Relaxed structures: amorphous SiO2/HfO2 with an oxide layer of 75% Dy and 25% P

Each slab has the added oxide between SiO2 below and HfO2 above. Learned potentials melted, quenched and relaxed it. DFT then relaxed only its middle, for up to 12 steps.

A slab (Dy6Hf24O110P2Si24), relaxed in r2SCAN:
166
Lattice="10.5 0 0 0 10.5 0 0 0 30" pbc="T T F"
O 2.17 0.05 5.504
O 4.675 0.869 5.53
O 9.89 1.242 5.464
O 7.197 1.579 5.707
O 4.207 8.718 5.866
O 5.341 3.475 5.985
Si 3.661 10.243 6.134
Si 0.76 0.581 6.157
Si 5.706 1.906 6.249
O 4.379 6.017 6.244
O 2.787 3.875 6.346
Si 8.631 1.666 6.457
Si 4.265 4.461 6.699
Si 4.683 7.5 6.856
O 0.191 9.733 6.864
O 8.65 3.185 7.046
O 0.354 4.46 7.015
O 1.183 1.843 7.082
O 6.298 7.531 7.118
Si 1.56 3.396 7.294
O 8.454 5.859 7.421
Si 9.352 4.511 7.65
O 8.646 0.603 7.699
O 3.704 10.429 7.76
O 5.608 1.663 7.866
Si 7.62 7.162 8.005
O 8.622 8.437 8.002
Si 9.533 9.768 8.006
O 3.813 7.754 8.212
O 4.452 4.374 8.323
Si 4.726 0.668 8.79
O 2.054 3.38 8.839
O 9.582 4.357 9.246
Si 3.273 4.281 9.463
O 10.206 9.636 9.471
O 7.246 6.939 9.588
Si 3.211 7.37 9.656
O 3.624 1.287 9.8
O 2.848 5.804 9.758
O 5.831 10.475 9.771
O 1.765 8.08 9.859
O 9.79 6.999 10.338
Si 0.289 8.439 10.408
Si 9.882 5.213 10.566
O 4.34 7.767 10.744
O 3.712 3.621 10.863
Si 8.037 6.833 11.009
Si 3.691 2.031 11.249
Si 6.149 0.39 11.336
O 0.649 4.7 11.311
O 8.458 5.296 11.341
O 7.691 0.787 11.599
O 5.153 1.596 11.821
O 0.223 8.881 11.908
O 2.399 1.688 12.169
Si 4.58 8.445 12.216
O 5.685 9.618 12.227
O 7.622 7.668 12.258
O 3.116 8.908 12.677
O 10.073 1.51 12.868
Dy 0.934 3.372 12.939
Si 8.439 1.354 12.979
Dy 1.381 10.197 13.037
O 7.759 2.826 13.225
O 5.025 7.336 13.332
O 3.169 4.243 13.734
O 6.991 5.295 13.758
O 0.802 5.765 13.897
Dy 2.823 6.769 13.982
O 7.895 0.448 14.191
Si 7.762 4.013 14.317
O 9.441 4.367 14.32
Hf 6.933 7.182 14.288
O 1.539 8.364 14.677
O 4.413 2.191 14.82
P 10.097 5.727 14.845
O 9.041 6.82 14.77
O 1.858 2.65 14.908
P 3.393 3.297 14.928
O 1.35 0.188 15.251
Dy 6.263 0.668 15.437
O 6.229 8.978 15.57
O 7.346 3.628 15.816
Si 1.99 9.264 15.939
Si 1.182 1.615 16
O 6.129 6.441 16.02
O 3.444 6.643 16.003
O 10.113 2.048 16.092
O 3.59 9.362 16.13
O 3.438 4.03 16.242
O 0.121 5.5 16.268
Hf 4.945 7.906 16.821
O 7.721 1.116 17.203
O 2.066 1.583 17.286
O 1.197 9.017 17.303
Si 9.153 1.876 17.405
Dy 6.693 4.857 17.579
Hf 2.759 5.504 17.58
O 9.069 3.319 18.237
O 1.424 4.01 18.29
O 8.444 6.181 18.3
O 10.085 0.96 18.39
O 5.864 2.653 18.38
Hf 10.201 5.269 18.373
O 3.422 7.438 18.382
O 4.32 4.891 18.571
O 5.959 7.207 18.59
O 1.147 6.568 18.662
O 4.979 10.274 18.734
Hf 6.608 0.878 19.049
Hf 1.48 2.128 19.104
Hf 1.633 8.511 19.157
O 7.998 9.664 19.378
O 1.914 0.099 19.511
O 7.053 4.307 19.898
Dy 7.715 7.58 19.875
O 3.238 2.268 19.96
Hf 4.948 3.518 19.994
Hf 4.52 7.17 20.129
Hf 9.593 0.089 20.193
Hf 3.786 0.158 20.282
O 8.083 1.535 20.326
Hf 8.688 3.449 20.434
O 10.069 4.921 20.354
O 3.131 8.678 20.533
O 0.037 8.787 20.483
O 5.485 1.533 20.727
O 0.147 1.886 20.716
O 5.805 8.522 20.799
O 5.096 5.368 20.865
O 4.173 3.476 22.374
O 9.424 3.47 22.37
O 4.166 6.985 22.378
O 9.418 6.98 22.371
O 4.164 10.483 22.375
O 9.415 10.48 22.369
O 1.452 3.477 22.562
O 6.701 3.478 22.562
O 1.444 6.979 22.57
O 6.693 6.981 22.572
O 1.442 10.481 22.569
O 6.692 10.479 22.571
Hf 0.33 1.729 22.855
Hf 5.58 1.73 22.858
Hf 0.335 5.225 22.853
Hf 5.584 5.227 22.859
Hf 0.329 8.73 22.855
Hf 5.577 8.731 22.863
Hf 2.917 3.478 23.957
Hf 8.168 3.475 23.953
Hf 2.915 6.98 23.96
Hf 8.168 6.978 23.956
Hf 2.913 10.481 23.959
Hf 8.165 10.478 23.956
O 4.208 1.73 24.332
O 9.458 1.724 24.328
O 4.212 5.229 24.328
O 9.463 5.224 24.322
O 4.207 8.735 24.335
O 9.459 8.73 24.326
O 1.766 1.733 24.384
O 7.018 1.731 24.383
O 1.771 5.227 24.383
O 7.024 5.226 24.383
O 1.766 8.73 24.383
O 7.019 8.729 24.386

A slab (Dy6Hf24O110P2Si24), relaxed in r2SCAN:
166
Lattice="10.5 0 0 0 10.5 0 0 0 30" pbc="T T F"
O 2.688 8.373 5.428
O 8.114 7.74 5.525
O 5.634 8.903 5.467
O 0.233 7.231 5.749
O 8.917 5.226 5.76
O 9.83 2.774 5.972
O 2.514 5.866 6.097
Si 4.132 8.754 6.129
O 1.936 1.716 6.248
O 7.098 3.295 6.176
Si 9.237 6.753 6.188
Si 1.753 7.309 6.275
Si 7.04 8.724 6.271
O 4.581 2.198 6.437
O 4.945 4.82 6.418
Si 8.638 3.799 6.473
O 7.721 10.191 6.491
O 3.812 10.216 6.737
O 10.269 0.332 6.844
Si 0.407 1.832 6.799
Si 5.612 3.394 6.841
Si 3.354 1.25 6.949
Si 3.883 5.871 6.993
O 4.424 7.41 7.018
Si 8.854 0.055 7.603
O 9.16 6.843 7.811
O 6.888 8.104 7.793
O 1.863 7.658 7.894
O 8.757 3.938 8.1
O 0.353 2.418 8.338
O 5.71 3.415 8.446
O 3.043 1.366 8.517
O 8.46 1.379 8.453
O 3.432 5.638 8.548
O 9.001 9.326 8.648
Si 8.254 7.881 8.665
Si 9.342 2.672 8.931
Si 2.546 6.866 9.173
Si 5.719 3.172 10.049
Si 3.428 1.259 10.068
O 7.696 7.429 10.072
O 3.502 7.836 10.066
O 1.348 6.368 10.176
O 4.964 1.736 10.3
O 9.627 2.658 10.495
O 7.186 3.108 10.687
O 3.076 10.316 10.667
O 4.982 4.34 10.914
O 2.606 2.332 11.045
Si 3.141 8.81 11.313
Si 0.705 6.988 11.543
O 9.735 7.59 11.475
Si 8.168 7.955 11.52
Si 8.481 2.823 11.627
O 1.607 8.351 11.809
O 7.956 9.523 11.76
O 9.003 4.109 12.432
O 8.249 1.538 12.526
Si 4.85 4.836 12.46
O 7.299 7.074 12.531
Si 2.892 2.471 12.605
O 0.576 5.814 12.667
O 4.168 6.233 12.697
O 3.88 8.927 12.715
Si 8.413 10.483 13.032
O 3.791 3.67 13.117
O 6.264 4.809 13.296
O 9.947 10.165 13.354
Si 9.958 4.909 13.475
O 2.378 1.421 13.602
Si 7.208 6.073 13.786
Dy 1.44 9.876 13.816
O 8.77 5.79 14.245
O 7.386 10.226 14.235
Hf 3.938 7.488 14.34
O 2.011 7.901 14.537
O 0.168 4.028 14.586
O 6.629 6.875 15.059
O 4.995 2.387 15.4
O 4.426 8.984 15.48
O 7.478 3.231 15.642
O 3.476 5.982 15.687
Dy 5.957 10.353 15.714
O 1.113 10.187 15.992
O 9.839 1.529 16.344
P 6.157 2.904 16.27
Dy 3.285 3.97 16.258
Dy 9.629 3.766 16.499
Dy 1.583 7.322 16.55
Hf 8.114 7.251 16.546
O 9.965 7.643 16.451
P 0.614 0.866 16.805
O 1.739 1.984 16.928
O 1.213 5.133 17.026
O 5.531 4.053 17.117
O 8.243 5.393 17.108
O 6.942 8.921 17.142
O 6.421 1.647 17.23
O 0.464 0.432 18.319
O 3.155 0.31 18.742
O 8.411 3.3 18.737
O 3.074 3.609 18.705
O 2.513 6.898 18.692
O 8.37 0.01 18.918
O 0.456 3.38 18.893
Dy 6.942 5.021 18.863
O 7.927 7.197 18.859
Hf 1.581 5.093 18.975
Hf 7.194 1.691 19.145
Hf 1.853 1.792 19.116
Hf 6.929 9.008 19.135
O 5.061 8.447 19.67
O 5.946 0.266 19.819
O 5.931 3.095 19.813
O 5.077 5.577 19.939
O 0.019 5.519 20.146
O 0.009 8.629 20.18
Hf 3.729 7.081 20.273
Hf 4.066 10.324 20.335
Hf 9.574 3.482 20.394
Hf 4.225 3.753 20.424
Hf 9.29 7.101 20.43
Hf 9.744 10.438 20.374
O 0.386 1.61 20.623
O 3.172 1.851 20.817
O 8.133 5.175 20.837
O 8.293 1.811 20.893
O 2.718 5.236 20.862
O 2.852 8.805 20.949
O 8.03 8.802 20.917
O 4.074 0.029 22.524
O 9.323 0.031 22.523
O 4.069 3.539 22.522
O 9.32 3.531 22.524
O 4.075 7.031 22.522
O 9.324 7.034 22.521
O 1.547 0.033 22.719
O 6.798 0.031 22.715
O 1.544 3.532 22.719
O 6.794 3.532 22.718
O 1.55 7.034 22.713
O 6.799 7.033 22.721
Hf 2.66 1.783 23.008
Hf 7.911 1.782 23.008
Hf 2.663 5.283 23.006
Hf 7.911 5.282 23.007
Hf 2.666 8.783 23.007
Hf 7.916 8.783 23.009
Hf 0.078 0.03 24.107
Hf 5.331 0.03 24.106
Hf 0.074 3.531 24.108
Hf 5.324 3.532 24.105
Hf 0.081 7.032 24.103
Hf 5.328 7.032 24.107
O 1.224 1.781 24.535
O 4.034 1.788 24.476
O 6.474 1.781 24.531
O 9.283 1.783 24.48
O 1.225 5.283 24.529
O 4.031 5.285 24.482
O 6.473 5.281 24.532
O 9.284 5.285 24.478
O 1.231 8.781 24.53
O 4.039 8.781 24.482
O 6.48 8.784 24.533
O 9.29 8.784 24.481

A slab (Dy6Hf24O110P2Si24), relaxed in r2SCAN:
166
Lattice="10.5 0 0 0 10.5 0 0 0 30" pbc="T T F"
O 8.064 9.692 5.41
O 6.904 7.275 5.651
O 8.141 2.042 5.851
O 1.685 6.778 5.92
O 9.667 7.594 5.925
O 1.143 9.414 5.914
O 4.306 6.373 6.047
Si 8.178 8.204 6.115
O 1.596 1.596 6.228
O 2.412 4.269 6.288
Si 8.206 0.493 6.404
Si 0.683 7.931 6.448
O 10.346 3.455 6.603
Si 2.838 5.842 6.574
Si 5.647 7.048 6.703
Si 0.858 0.258 6.796
O 9.749 0.4 6.918
Si 1.409 3.101 6.861
Si 8.802 3.103 6.927
O 8.108 4.556 7.102
O 5.395 8.51 7.432
O 6.993 0.261 7.499
O 7.948 8.412 7.735
O 6.148 6.028 7.851
O 0.767 7.976 8.079
O 2.857 6.079 8.168
Si 6.639 9.309 8.168
O 8.52 2.298 8.324
O 1.36 10.481 8.319
O 1.627 2.932 8.448
Si 7.375 5.182 8.419
Si 0.899 9.18 9.169
O 4.375 4.403 9.35
O 8.365 6.011 9.347
O 6.852 3.969 9.353
Si 3.326 5.561 9.576
Si 7.758 2.617 9.698
O 6.389 9.48 9.73
O 9.91 9.4 9.818
Si 1.986 3.192 10.075
O 6.637 1.576 10.244
O 2.069 4.821 10.308
O 1.877 8.904 10.412
O 3.873 6.813 10.474
O 3.189 2.423 10.904
O 0.617 2.864 10.907
Si 6.571 0.042 10.956
O 8.62 2.918 11.016
Si 8.372 6.066 10.974
Dy 5.212 3.651 11.075
Si 9.196 9.059 11.231
O 8.493 7.631 11.316
O 9.73 5.262 11.384
O 8.088 10.212 11.541
Si 9.935 3.675 11.633
O 7.048 5.42 11.642
O 5.347 0.05 11.94
Si 1.603 8.735 12.003
Si 3.759 6.713 12.092
O 10.473 8.999 12.294
O 2.245 7.299 12.432
O 4.322 5.24 12.48
Dy 3.684 1.05 12.937
O 2.149 9.957 12.893
O 4.775 7.651 13.01
O 5.301 2.648 13.103
O 10.089 3.52 13.236
Dy 6.302 5.704 13.678
O 7.634 3.567 14.003
O 7.804 7.12 14.132
Dy 0.244 0.095 14.287
Si 6.227 2.784 14.404
O 8.837 9.422 14.437
Si 9.161 3.289 14.605
O 2.171 1.603 14.715
Hf 4.418 8.28 14.854
O 4.297 10.29 14.892
O 6.574 1.463 15.132
O 9.726 1.849 15.092
P 8.025 8.311 15.054
O 5.578 4.018 15.266
O 2.922 4.482 15.345
O 2.578 7.707 15.277
O 6.531 8.812 15.375
O 4.941 6.373 15.469
O 9.481 4.312 15.841
Si 4.332 4.912 15.882
O 1.228 9.804 16.021
Dy 1.17 3.439 16.088
O 8.7 7.832 16.337
Hf 2.936 0.676 16.372
Hf 6.244 0.085 16.523
Si 1.972 8.437 16.588
O 8.082 0.038 17.092
O 3.33 9.187 17.198
O 4.638 1.006 17.387
O 1.887 1.954 17.419
O 4.446 4.668 17.517
O 1.122 7.603 17.638
O 7.148 5.813 17.794
O 7.622 2.591 17.854
Hf 8.59 4.422 17.884
O 1.91 4.599 17.941
O 10.231 2.873 18.215
Hf 9.495 7.808 18.17
O 5.911 9.401 18.184
Hf 9.114 1.128 18.364
O 10.011 5.881 18.436
O 10.149 9.743 18.407
P 3.327 4.567 18.599
Hf 4.089 9.741 19.183
O 3.411 3.235 19.329
O 2.548 0.552 19.424
O 3.289 5.839 19.427
Hf 1.383 2.54 19.493
Hf 1.236 6.14 19.639
O 8.051 7.848 19.55
Dy 6.343 2.619 19.667
Hf 6.668 6.055 19.746
O 2.706 8.453 19.728
O 8.009 4.466 19.8
Hf 1.123 9.661 19.845
O 7.915 0.804 19.864
Hf 6.975 9.504 19.899
O 5.321 0.57 20.237
O 0.136 1.041 20.182
O 5.448 4.552 20.233
O 0.143 7.809 20.189
O 0.696 4.341 20.288
O 5.499 7.982 20.262
O 1.38 2.64 21.892
O 6.635 2.636 21.9
O 1.384 6.135 21.891
O 6.635 6.13 21.896
O 1.38 9.633 21.891
O 6.629 9.639 21.898
O 4.105 2.636 22.085
O 9.356 2.64 22.096
O 4.108 6.136 22.093
O 9.356 6.139 22.088
O 4.104 9.638 22.093
O 9.35 9.636 22.083
Hf 5.22 0.888 22.383
Hf 10.465 0.886 22.372
Hf 5.222 4.385 22.379
Hf 10.471 4.39 22.377
Hf 5.218 7.887 22.38
Hf 10.469 7.889 22.373
Hf 2.632 2.635 23.476
Hf 7.883 2.637 23.486
Hf 2.632 6.135 23.479
Hf 7.885 6.136 23.481
Hf 2.629 9.636 23.478
Hf 7.883 9.635 23.48
O 1.333 0.886 23.844
O 1.337 7.888 23.848
O 6.589 7.885 23.85
O 3.774 0.89 23.904
O 6.586 0.89 23.859
O 9.028 0.881 23.899
O 1.334 4.391 23.854
O 3.776 4.381 23.899
O 6.586 4.386 23.858
O 9.03 4.391 23.904
O 3.778 7.885 23.904
O 9.031 7.888 23.901

A slab (Dy6Hf24O110P2Si24), relaxed in r2SCAN:
166
Lattice="10.5 0 0 0 10.5 0 0 0 30" pbc="T T F"
O 3.106 8.949 5.42
O 0.48 10.253 5.449
O 5.95 8.423 5.571
O 4.925 0.256 5.9
O 8.492 9.428 6.007
O 8.967 1.576 6.149
Si 4.584 9.181 6.097
Si 1.683 9.349 6.143
O 7.892 6.78 6.246
Si 9.61 0.079 6.327
Si 7.364 8.308 6.415
O 0.907 7.991 6.536
O 6.48 2.259 6.663
O 8.209 4.13 6.839
O 10.202 5.732 6.958
Si 5.309 1.259 7.104
Si 8.014 2.541 7.071
Si 8.597 5.654 7.19
O 3.987 2.076 7.473
O 2.145 10.183 7.455
Si 0.682 6.831 7.614
O 4.511 8.769 7.691
O 10.131 0.107 7.884
O 2.105 6.207 7.986
O 7.072 8.589 7.998
Si 1.116 0.447 8.448
O 5.833 0.377 8.367
O 1.533 2.036 8.433
O 8.243 2.182 8.643
Si 5.747 9.278 8.637
Si 3.064 2.583 8.671
O 3.358 4.165 8.738
O 8.265 6.064 8.739
O 0.012 7.313 9.019
Si 2.675 5.5 9.306
Si 9.158 6.869 9.804
O 3.85 6.438 9.873
O 1.467 10.397 9.897
O 3.641 1.884 9.975
O 5.379 8.706 10.107
Si 8.884 2.339 10.184
O 10.163 3.343 10.47
O 1.592 5.125 10.498
O 8.383 7.982 10.699
Si 4.245 7.731 10.77
O 9.456 0.95 10.887
O 9.59 5.813 10.889
O 7.63 2.894 10.981
O 2.928 8.6 11.101
Si 0.166 4.699 11.228
Si 2.131 9.986 11.306
Si 3.889 1.885 11.564
O 5.461 1.641 11.816
O 3.067 0.57 12.035
O 4.765 6.967 12.098
Si 6.64 2.707 12.246
O 3.399 3.277 12.19
O 0.816 9.857 12.221
Si 9.986 0.262 12.275
Si 8.21 8.166 12.314
O 6.034 4.167 12.499
Hf 4.266 5.016 12.686
O 8.897 9.619 12.677
O 10.487 4.793 12.885
O 6.765 8.566 12.865
O 8.858 6.956 13.176
O 2.471 5.684 13.295
O 10.013 1.255 13.547
O 7.365 2 13.465
Si 9.883 5.938 13.919
Dy 7.274 0.028 14.062
Dy 5.069 7.955 14.109
O 2.956 8.164 14.218
O 5.036 10.184 14.345
Si 2.202 6.789 14.404
O 4.85 5.643 14.505
O 0.561 6.913 14.582
Si 9.876 1.231 15.201
O 4.218 1.947 15.232
O 9.306 5.377 15.336
P 4.857 0.621 15.565
O 8.903 10.472 15.568
O 7.143 8.206 15.748
O 9.037 2.521 15.76
O 0.822 1.202 15.856
O 2.558 6.21 15.951
O 6.295 0.655 16.136
Hf 4.403 5.481 16.42
O 6.674 5.758 16.48
O 3.849 0.006 16.579
O 4.946 7.582 16.59
Dy 2.514 1.897 16.803
P 6.508 7.247 16.757
Hf 9.01 4.065 16.865
Dy 0.576 6.558 17.039
O 3.759 3.79 17.112
O 0.448 4.075 17.13
Dy 7.823 9.784 17.423
O 9.772 8.339 17.598
O 6.886 7.663 18.172
Dy 3.836 9.184 18.339
O 1.922 7.982 18.374
O 5.026 5.686 18.516
O 9.523 5.66 18.52
O 2.007 0.163 18.573
O 9.344 0.238 18.656
O 5.781 10.217 18.692
O 9.057 3.041 18.823
O 2.022 5.426 18.805
Hf 0.381 9.32 18.879
O 2.281 2.806 19.034
Hf 3.911 4.148 19.142
Hf 0.429 4.074 19.231
O 5.18 2.712 19.564
O 4.024 7.804 20.102
Hf 5.609 0.951 20.2
Hf 9.204 1.487 20.182
Hf 2.191 6.821 20.23
Hf 5.89 6.791 20.208
Hf 1.987 1.267 20.305
Hf 9.027 6.683 20.295
O 0.27 7.888 20.315
O 7.494 7.939 20.489
O 0.384 2.581 20.614
O 0.363 0.074 20.699
O 3.772 0.233 20.689
O 7.476 0.588 20.746
O 7.357 5.404 20.698
O 3.749 5.297 20.801
O 0.332 5.376 20.792
O 2.118 1.323 22.388
O 5.619 1.322 22.392
O 9.119 1.323 22.392
O 2.12 6.575 22.397
O 5.62 6.57 22.395
O 9.123 6.575 22.394
O 2.123 4.047 22.587
O 5.622 4.044 22.588
O 9.123 4.047 22.592
O 2.123 9.295 22.59
O 5.623 9.294 22.586
O 9.121 9.295 22.588
Hf 0.372 5.162 22.879
Hf 3.873 5.161 22.877
Hf 7.372 5.159 22.876
Hf 0.371 10.41 22.873
Hf 3.873 10.408 22.872
Hf 7.373 10.41 22.875
Hf 2.122 2.572 23.974
Hf 5.621 2.572 23.978
Hf 9.122 2.572 23.977
Hf 2.121 7.824 23.982
Hf 5.622 7.823 23.978
Hf 9.121 7.823 23.979
O 0.371 1.277 24.345
O 3.871 1.276 24.343
O 7.372 1.276 24.349
O 7.372 6.527 24.348
O 0.374 3.717 24.401
O 3.872 3.718 24.402
O 7.37 3.717 24.404
O 0.371 6.528 24.353
O 3.873 6.527 24.35
O 0.371 8.971 24.401
O 3.873 8.969 24.402
O 7.37 8.969 24.403

A slab (Dy6Hf24O110P2Si24), relaxed in r2SCAN:
166
Lattice="10.5 0 0 0 10.5 0 0 0 30" pbc="T T F"
O 5.563 3.87 5.395
O 8.309 4.967 5.409
O 2.836 3.386 5.629
O 0.028 6.51 5.668
O 0.514 9.245 5.784
O 0.252 3.848 5.892
O 1.137 1.319 6.087
Si 7.028 4.199 6.096
Si 9.777 5.136 6.131
O 6.629 0.207 6.289
O 9.182 0.542 6.308
O 7.637 2.713 6.305
Si 4.324 3.213 6.271
O 4.456 1.588 6.399
Si 1.472 2.885 6.365
O 4.326 9.26 6.448
Si 0.607 7.782 6.498
Si 0.201 0.11 6.619
Si 5.103 0.162 6.841
Si 7.81 1.194 6.804
O 2.194 7.564 6.817
O 6.644 5.121 7.392
Si 3.623 8.075 7.387
O 4.559 6.758 7.601
O 4.365 4.037 7.693
O 9.522 5.233 7.718
O 10.154 7.907 7.822
O 1.792 2.909 7.957
Si 5.218 5.362 8.16
O 0.399 10.289 8.241
O 5.194 0.178 8.449
O 7.838 1.337 8.406
O 3.38 8.829 8.813
Si 10.381 8.952 9.054
Si 9.467 4.756 9.253
O 8.134 3.838 9.434
Si 1.803 3.595 9.471
Si 4.557 9.674 9.533
Si 7.85 2.268 9.691
O 0.213 3.855 9.693
O 2.474 5.153 9.689
O 5.427 5.368 9.745
O 9.12 9.337 10.038
O 0.775 8.047 10.078
O 5.702 8.693 10.141
O 9.459 6.058 10.229
O 6.433 2.07 10.47
O 2.404 2.614 10.575
O 9.001 1.721 10.674
O 3.773 10.267 10.824
Si 2.67 6.013 11.09
Si 0.034 6.945 11.065
O 3.115 7.601 11.207
Si 5.444 5.356 11.363
Si 6.019 8.287 11.692
Si 8.924 9.157 11.666
O 1.181 6.037 11.764
O 6.191 6.697 11.844
O 3.893 5.266 11.883
Si 6.246 2.523 12.012
O 6.268 4.136 12.011
Si 3.361 9.045 11.958
O 9.71 7.827 12.144
O 7.377 9.04 12.09
Si 9.056 1.502 12.254
Dy 2.85 1.507 12.355
O 9.425 10.451 12.505
O 4.832 8.815 12.667
O 4.999 1.903 12.781
O 2.313 9.883 12.78
O 7.552 1.886 12.872
O 10.186 2.434 12.863
O 1.952 2.906 13.93
Si 0.368 2.717 14.317
Dy 6.189 1.279 14.915
O 6.154 3.57 15.073
O 10.09 3.838 15.132
O 4.015 1.171 15.158
O 0.309 1.322 15.173
Dy 3.28 3.196 15.662
O 6.771 6.049 15.928
P 6.049 4.705 16.08
O 5.722 9.933 16.121
O 8.025 0.597 16.156
O 4.532 4.989 16.223
O 1.955 4.619 16.487
O 2.641 9.108 16.45
Hf 9.863 0.604 16.706
O 0.113 9.216 16.687
Hf 3.941 0.14 16.856
Dy 10.421 4.476 17.123
O 5.779 1.685 17.304
P 1.427 8.761 17.338
O 6.635 4.253 17.457
O 2.937 1.861 17.557
O 1.392 7.275 17.636
O 10.227 2.306 17.799
Dy 3.102 5.867 17.823
Hf 6.828 10.336 17.788
Hf 7.056 6.523 18.032
O 7.551 8.44 18.153
O 8.826 5.6 18.342
O 4.896 9.781 18.529
O 1.605 9.624 18.613
O 8.88 0.229 18.732
O 5.178 6.269 18.726
Hf 6.209 2.849 18.938
O 4.393 3.8 19.02
O 1.452 4.374 18.962
O 8.195 3.228 19.329
Hf 2.65 2.65 19.41
Hf 9.578 1.877 19.619
O 6.434 1.017 19.717
O 0.983 1.559 20.095
O 2.959 6.324 20.111
O 7.269 6.558 20.159
Dy 8.54 8.424 20.247
O 3.467 1.09 20.341
Hf 8.521 5.025 20.412
Hf 4.717 5.287 20.507
Hf 5.01 10.205 20.509
O 10.044 6.467 20.585
Hf 1.656 10.188 20.577
Hf 1.245 5.442 20.659
O 6.441 4.076 20.845
O 10.184 3.813 20.995
O 3.28 9.108 21.043
O 6.623 9.105 21.044
O 10.405 9.302 20.994
O 3.09 3.955 21.084
O 1.453 5.162 22.677
O 4.952 5.161 22.677
O 8.455 5.167 22.683
O 1.444 10.412 22.663
O 4.949 10.41 22.663
O 8.448 10.413 22.664
O 1.448 2.635 22.868
O 4.951 2.635 22.865
O 8.451 2.639 22.871
O 1.453 7.882 22.86
O 4.951 7.88 22.861
O 8.452 7.885 22.869
Hf 3.202 8.999 23.143
Hf 6.7 8.998 23.147
Hf 10.203 9.001 23.145
Hf 3.201 3.75 23.157
Hf 6.701 3.753 23.162
Hf 10.201 3.753 23.164
Hf 4.949 1.16 24.25
Hf 1.448 1.16 24.251
Hf 8.448 1.161 24.253
Hf 1.454 6.416 24.258
Hf 4.952 6.414 24.259
Hf 8.454 6.417 24.265
O 3.204 5.119 24.631
O 6.702 5.119 24.637
O 10.209 5.12 24.64
O 3.199 10.367 24.615
O 6.698 10.366 24.619
O 10.196 10.366 24.62
O 3.199 2.308 24.68
O 6.698 2.308 24.684
O 10.199 2.307 24.686
O 3.203 7.564 24.679
O 6.7 7.562 24.68
O 10.206 7.563 24.679
